Relaxed crystal structures

Pr9Ga4 (I4/m), relaxed in r2SCAN:
{"group": "I4/m", "cell": {"a": 12.21, "c": 5.208}, "sites": [["Pr", "2a", 0, 0, 0], ["Pr", "8h", 0.0943, 0.3693, 0], ["Pr", "8h", 0.314, 0.6131, 0], ["Ga", "8h", 0.113, 0.77, 0]]}

Pr2Co2GaC (Immm), relaxed in r2SCAN:
{"group": "Immm", "cell": {"a": 4.143, "b": 6.009, "c": 8.935}, "sites": [["Pr", "4i", 0, 0, 0.3103], ["Co", "4g", 0, 0.2056, 0], ["Ga", "2b", 0, 0.5, 0.5], ["C", "2d", 0.5, 0, 0.5]]}

PrGaC (C2/m), relaxed in r2SCAN:
{"group": "C2/m", "cell": {"a": 7.517, "b": 4.104, "c": 7.893, "beta": 104.46}, "sites": [["Pr", "4i", 0.0823, 0, 0.3002], ["Ga", "4i", 0.3336, 0, 0.9864], ["C", "4i", 0.4133, 0, 0.4602]]}

PrGaC (Cmcm), relaxed in r2SCAN:
{"group": "Cmcm", "cell": {"a": 3.842, "b": 15.262, "c": 3.969}, "sites": [["Pr", "4c", 0, 0.3349, 0.25], ["Ga", "4c", 0, 0.0471, 0.25], ["C", "4c", 0, 0.1725, 0.25]]}

PrGaSi (Cmcm), relaxed in r2SCAN:
{"group": "Cmcm", "cell": {"a": 4.222, "b": 16.222, "c": 4.297}, "sites": [["Pr", "4c", 0, 0.3583, 0.25], ["Ga", "4c", 0, 0.0373, 0.25], ["Si", "4c", 0, 0.1805, 0.25]]}

PrPdGa (Pnma), relaxed in r2SCAN:
{"group": "Pnma", "cell": {"a": 7.24, "b": 4.587, "c": 7.663}, "sites": [["Pr", "4c", 0.0236, 0.25, 0.1968], ["Pd", "4c", 0.2933, 0.25, 0.9067], ["Ga", "4c", 0.1732, 0.25, 0.5793]]}

Pr4Ni3Ga (Pmm2), relaxed in r2SCAN:
{"group": "Pmm2", "cell": {"a": 3.97, "b": 4.431, "c": 10.625}, "sites": [["Pr", "1a", 0, 0, 0], ["Pr", "1b", 0, 0.5, 0.2947], ["Pr", "1c", 0.5, 0, 0.5044], ["Pr", "1d", 0.5, 0.5, 0.7682], ["Ni", "1a", 0, 0, 0.6964], ["Ni", "1b", 0, 0.5, 0.5739], ["Ni", "1c", 0.5, 0, 0.2045], ["Ga", "1d", 0.5, 0.5, 0.0778]]}
